Relaxed surfaces of MoAs (Pnma)

Miller indices refer to the conventional cell with roughly a = 6.0 Å, b = 3.4 Å, c = 6.4 Å. A slab's termination, or an adsorbate's site, needn't be the most stable one. Unless it was free, the lattice is the bulk crystal's, which may come from another functional.

A (101) slab (8 As and 8 Mo atoms), relaxed in RPBE:
16
Lattice="3.4006 0 0 0 8.8685 0 0 0 22.3697" pbc="T T F"
As 0.85 7.655 7.3
As 0.85 2.652 7.756
Mo 2.55 0.541 8.165
Mo 0.85 5.165 8.358
Mo 2.55 3.461 9.583
Mo 0.85 8.076 9.846
As 2.55 5.998 10.031
As 2.55 0.96 10.663
As 0.85 3.205 11.707
As 0.85 7.036 12.339
Mo 2.55 4.958 12.523
Mo 0.85 0.705 12.787
Mo 2.55 7.868 14.011
Mo 0.85 3.624 14.205
As 2.55 1.513 14.613
As 2.55 5.379 15.07

A (101) slab with H added as an adsorbate (16 As, 1 H and 16 Mo atoms), relaxed in RPBE with the first 16 atoms held:
33
Lattice="6.8011 0 0 0 8.8685 0 0 0 22.3697" pbc="T T F"
As 0.85 7.655 6.05
As 4.251 7.655 6.05
As 0.85 2.652 6.506
As 4.251 2.652 6.506
Mo 2.55 0.541 6.915
Mo 5.951 0.541 6.915
Mo 0.85 5.165 7.108
Mo 4.251 5.165 7.108
Mo 2.55 3.461 8.333
Mo 5.951 3.461 8.333
Mo 0.85 8.076 8.596
Mo 4.251 8.076 8.596
As 2.55 5.998 8.781
As 5.951 5.998 8.781
As 2.55 0.96 9.413
As 5.951 0.96 9.413
As 0.85 3.226 10.448
As 4.251 3.196 10.452
As 0.85 7.025 11.041
As 4.251 7.049 11.148
Mo 2.559 4.964 11.276
Mo 5.942 4.964 11.276
Mo 0.85 0.712 11.48
Mo 4.251 0.694 11.551
Mo 2.43 7.833 12.819
Mo 6.071 7.833 12.819
Mo 4.251 3.612 12.947
Mo 0.85 3.584 12.953
As 2.54 1.492 13.34
As 5.962 1.492 13.34
As 2.533 5.331 13.83
As 5.968 5.331 13.83
H 0.85 7.778 13.906

A (101) slab with H added as an adsorbate (16 As, 1 H and 16 Mo atoms), relaxed in RPBE with the first 16 atoms held:
33
Lattice="6.8011 0 0 0 8.8685 0 0 0 22.3697" pbc="T T F"
As 0.85 7.655 6.05
As 4.251 7.655 6.05
As 0.85 2.652 6.506
As 4.251 2.652 6.506
Mo 2.55 0.541 6.915
Mo 5.951 0.541 6.915
Mo 0.85 5.165 7.108
Mo 4.251 5.165 7.108
Mo 2.55 3.461 8.333
Mo 5.951 3.461 8.333
Mo 0.85 8.076 8.596
Mo 4.251 8.076 8.596
As 2.55 5.998 8.781
As 5.951 5.998 8.781
As 2.55 0.96 9.413
As 5.951 0.96 9.413
As 0.847 3.21 10.448
As 4.254 3.21 10.448
As 0.831 7.027 11.102
As 4.269 7.027 11.102
Mo 2.55 4.966 11.283
Mo 5.951 4.962 11.269
Mo 0.821 0.705 11.523
Mo 4.28 0.705 11.523
Mo 2.55 7.848 12.801
Mo 5.951 7.869 12.786
Mo 0.836 3.612 12.943
Mo 4.265 3.612 12.943
As 2.55 1.522 13.277
As 5.951 1.512 13.38
As 2.55 5.329 13.819
As 5.951 5.373 13.823
H 2.55 7.922 14.527

A (101) slab with N added as an adsorbate (16 As, 16 Mo and 1 N atoms), relaxed in RPBE with the first 16 atoms held:
33
Lattice="6.8011 0 0 0 8.8685 0 0 0 22.3697" pbc="T T F"
As 0.85 7.655 6.05
As 4.251 7.655 6.05
As 0.85 2.652 6.506
As 4.251 2.652 6.506
Mo 2.55 0.541 6.915
Mo 5.951 0.541 6.915
Mo 0.85 5.165 7.108
Mo 4.251 5.165 7.108
Mo 2.55 3.461 8.333
Mo 5.951 3.461 8.333
Mo 0.85 8.076 8.596
Mo 4.251 8.076 8.596
As 2.55 5.998 8.781
As 5.951 5.998 8.781
As 2.55 0.96 9.413
As 5.951 0.96 9.413
As 4.251 3.177 10.416
As 0.85 3.254 10.436
As 0.85 7.022 11.064
As 4.251 7.038 11.163
Mo 2.587 4.973 11.282
Mo 5.914 4.973 11.282
Mo 0.85 0.74 11.412
Mo 4.251 0.659 11.492
Mo 0.85 3.492 12.944
Mo 4.251 3.469 12.913
Mo 2.324 7.731 13.004
Mo 6.178 7.731 13.004
As 2.548 1.43 13.28
As 5.953 1.43 13.28
As 2.587 5.146 13.87
As 5.915 5.146 13.87
N 0.85 7.707 14.16

A (101) slab (16 As and 16 Mo atoms), relaxed in RPBE with the first 16 atoms held:
32
Lattice="6.8011 0 0 0 8.8685 0 0 0 22.3697" pbc="T T F"
As 0.85 7.655 6.05
As 4.251 7.655 6.05
As 0.85 2.652 6.506
As 4.251 2.652 6.506
Mo 2.55 0.541 6.915
Mo 5.951 0.541 6.915
Mo 0.85 5.165 7.108
Mo 4.251 5.165 7.108
Mo 2.55 3.461 8.333
Mo 5.951 3.461 8.333
Mo 0.85 8.076 8.596
Mo 4.251 8.076 8.596
As 2.55 5.998 8.781
As 5.951 5.998 8.781
As 2.55 0.96 9.413
As 5.951 0.96 9.413
As 0.85 3.206 10.455
As 4.251 3.207 10.456
As 0.85 7.038 11.086
As 4.251 7.037 11.087
Mo 2.55 4.959 11.273
Mo 5.951 4.959 11.273
Mo 0.85 0.707 11.535
Mo 4.251 0.706 11.533
Mo 2.551 7.865 12.76
Mo 5.951 7.865 12.76
Mo 0.85 3.623 12.955
Mo 4.251 3.625 12.955
As 2.551 1.512 13.359
As 5.951 1.512 13.359
As 2.551 5.38 13.819
As 5.951 5.38 13.819
